Relaxed structures from a DFT study of CH3N(CH2)CH3 adsorbed on Rh(111)

They can include metastable forms and reference structures, such as a clean host or a free molecule. Learned potentials proposed many of the starting structures, and made any amorphous part.

A slab (C3H8NRh64), relaxed in rev-vdW-DF2 with the first 32 atoms held:
76
Lattice="10.7803 0 0 -5.3901 9.336 0 0 0 22.5" pbc="T T F"
Rh 0 1.556 6
Rh 2.695 1.556 6
Rh 5.39 1.556 6
Rh 8.085 1.556 6
Rh -1.347 3.89 6
Rh 1.347 3.89 6
Rh 4.043 3.89 6
Rh 6.738 3.89 6
Rh -2.695 6.224 6
Rh 0 6.224 6
Rh 2.695 6.224 6
Rh 5.39 6.224 6
Rh -4.043 8.558 6
Rh -1.348 8.558 6
Rh 1.348 8.558 6
Rh 4.043 8.558 6
Rh 1.347 0.778 8.2
Rh 4.043 0.778 8.2
Rh 6.738 0.778 8.2
Rh 9.433 0.778 8.2
Rh 0 3.112 8.2
Rh 2.695 3.112 8.2
Rh 5.39 3.112 8.2
Rh 8.085 3.112 8.2
Rh -1.347 5.446 8.2
Rh 1.347 5.446 8.2
Rh 4.043 5.446 8.2
Rh 6.738 5.446 8.2
Rh -2.695 7.78 8.2
Rh 0 7.78 8.2
Rh 2.695 7.78 8.2
Rh 5.39 7.78 8.2
Rh 2.687 0.002 10.376
Rh 5.381 0.007 10.361
Rh 8.085 0.005 10.366
Rh -1.347 2.334 10.36
Rh 1.351 2.327 10.377
Rh 4.014 2.325 10.403
Rh 6.725 2.341 10.363
Rh -0.004 4.668 10.363
Rh 2.69 4.668 10.364
Rh 5.383 4.675 10.368
Rh 8.073 4.678 10.363
Rh -4.046 7.019 10.381
Rh -1.357 7.007 10.359
Rh 1.344 7.006 10.363
Rh 4.043 7.009 10.366
Rh -5.381 9.335 10.376
Rh -0.049 1.582 12.51
Rh 5.399 1.568 12.525
Rh 8.069 1.57 12.53
Rh -1.364 3.903 12.528
Rh 1.337 3.913 12.522
Rh 4.036 3.907 12.534
Rh 6.729 3.9 12.533
Rh -2.7 6.228 12.53
Rh -0.005 6.226 12.528
Rh 2.689 6.231 12.53
Rh 5.381 6.238 12.535
Rh -1.323 8.539 12.512
Rh 1.347 8.564 12.528
Rh 4.025 8.563 12.533
Rh 2.688 1.548 12.663
Rh -4.04 8.59 12.654
C -3.774 9.154 14.641
N 2.397 1.075 14.754
H 4.238 0.042 14.965
H 0.666 2.281 14.973
H -3.238 8.325 15.124
H -4.772 9.287 15.082
H 4.289 1.776 15.401
H 2.204 3.075 15.425
C 3.686 0.86 15.454
C 1.64 2.133 15.465
H 3.491 0.594 16.509
H 1.482 1.83 16.516

A slab (C3H8NRh64), relaxed in rev-vdW-DF2 with the first 32 atoms held:
76
Lattice="10.7803 0 0 -5.3901 9.336 0 0 0 22.5" pbc="T T F"
Rh 0 1.556 6
Rh 2.695 1.556 6
Rh 5.39 1.556 6
Rh 8.085 1.556 6
Rh -1.347 3.89 6
Rh 1.347 3.89 6
Rh 4.043 3.89 6
Rh 6.738 3.89 6
Rh -2.695 6.224 6
Rh 0 6.224 6
Rh 2.695 6.224 6
Rh 5.39 6.224 6
Rh -4.043 8.558 6
Rh -1.348 8.558 6
Rh 1.348 8.558 6
Rh 4.043 8.558 6
Rh 1.347 0.778 8.2
Rh 4.043 0.778 8.2
Rh 6.738 0.778 8.2
Rh 9.433 0.778 8.2
Rh 0 3.112 8.2
Rh 2.695 3.112 8.2
Rh 5.39 3.112 8.2
Rh 8.085 3.112 8.2
Rh -1.347 5.446 8.2
Rh 1.347 5.446 8.2
Rh 4.043 5.446 8.2
Rh 6.738 5.446 8.2
Rh -2.695 7.78 8.2
Rh 0 7.78 8.2
Rh 2.695 7.78 8.2
Rh 5.39 7.78 8.2
Rh -0.008 0.016 10.377
Rh 2.687 0.006 10.363
Rh 5.39 0.006 10.367
Rh 8.084 0.017 10.376
Rh 1.319 2.324 10.402
Rh 4.038 2.335 10.372
Rh 6.744 2.332 10.379
Rh 9.423 2.334 10.377
Rh -0.004 4.666 10.361
Rh 2.689 4.665 10.363
Rh 5.388 4.662 10.363
Rh 8.082 4.667 10.358
Rh -1.352 7.008 10.363
Rh 1.346 7.01 10.366
Rh 4.037 7.011 10.36
Rh 6.73 7.008 10.363
Rh 2.699 1.557 12.535
Rh 5.387 1.558 12.535
Rh -1.363 3.935 12.509
Rh 1.351 3.905 12.522
Rh 4.038 3.893 12.534
Rh 6.727 3.901 12.529
Rh -2.705 6.234 12.528
Rh 0 6.236 12.531
Rh 2.689 6.222 12.532
Rh 5.384 6.221 12.528
Rh 4.035 8.525 12.507
Rh -4.035 8.552 12.522
Rh -1.353 8.562 12.532
Rh 1.336 8.56 12.531
Rh -0.017 1.565 12.668
Rh 8.105 1.557 12.662
C 8.723 1.593 14.647
N -0.577 1.554 14.759
H -0.413 3.655 14.993
H 4.852 8.778 14.955
H 8.28 0.711 15.131
H 8.334 2.521 15.088
H 0.982 0.271 15.403
H 1.053 2.729 15.431
C -0.113 0.328 15.453
C -0.045 2.737 15.476
H 10.335 0.355 16.506
H -0.381 2.711 16.529

A slab (C3H8NRh64), relaxed in rev-vdW-DF2 with the first 32 atoms held:
76
Lattice="10.7803 0 0 -5.3901 9.336 0 0 0 22.5" pbc="T T F"
Rh 0 1.556 6
Rh 2.695 1.556 6
Rh 5.39 1.556 6
Rh 8.085 1.556 6
Rh -1.347 3.89 6
Rh 1.347 3.89 6
Rh 4.043 3.89 6
Rh 6.738 3.89 6
Rh -2.695 6.224 6
Rh 0 6.224 6
Rh 2.695 6.224 6
Rh 5.39 6.224 6
Rh -4.043 8.558 6
Rh -1.348 8.558 6
Rh 1.348 8.558 6
Rh 4.043 8.558 6
Rh 1.347 0.778 8.2
Rh 4.043 0.778 8.2
Rh 6.738 0.778 8.2
Rh 9.433 0.778 8.2
Rh 0 3.112 8.2
Rh 2.695 3.112 8.2
Rh 5.39 3.112 8.2
Rh 8.085 3.112 8.2
Rh -1.347 5.446 8.2
Rh 1.347 5.446 8.2
Rh 4.043 5.446 8.2
Rh 6.738 5.446 8.2
Rh -2.695 7.78 8.2
Rh 0 7.78 8.2
Rh 2.695 7.78 8.2
Rh 5.39 7.78 8.2
Rh 2.691 0.008 10.365
Rh 5.382 0.007 10.367
Rh 8.078 0.003 10.365
Rh 10.774 0.003 10.364
Rh 1.346 2.337 10.361
Rh 4.035 2.348 10.383
Rh 6.729 2.339 10.366
Rh 9.426 2.338 10.365
Rh -0.002 4.672 10.365
Rh 2.696 4.667 10.38
Rh 5.374 4.667 10.383
Rh 8.075 4.672 10.367
Rh -1.355 7.006 10.363
Rh 1.343 7.002 10.365
Rh 4.039 7.001 10.361
Rh 6.729 7.002 10.365
Rh 5.388 1.544 12.536
Rh -0.01 1.559 12.53
Rh 2.675 1.558 12.525
Rh 8.083 1.557 12.529
Rh -1.355 3.896 12.531
Rh 1.324 3.893 12.525
Rh 6.747 3.897 12.536
Rh -2.701 6.232 12.529
Rh -0.014 6.232 12.533
Rh 2.681 6.242 12.525
Rh 5.378 6.24 12.525
Rh -4.053 8.563 12.536
Rh -1.357 8.559 12.529
Rh 1.339 8.562 12.531
Rh 4.035 8.565 12.53
Rh 4.018 3.904 12.684
H 5.331 1.603 14.729
H 6.666 3.925 14.73
C 3.796 4.028 14.868
H 2.832 3.526 15.026
H 3.739 5.112 15.026
N 4.81 3.447 15.628
C 4.874 2.014 15.684
C 6.079 4.117 15.682
H 3.869 1.581 15.772
H 5.945 5.203 15.765
H 5.512 1.685 16.515
H 6.684 3.736 16.517
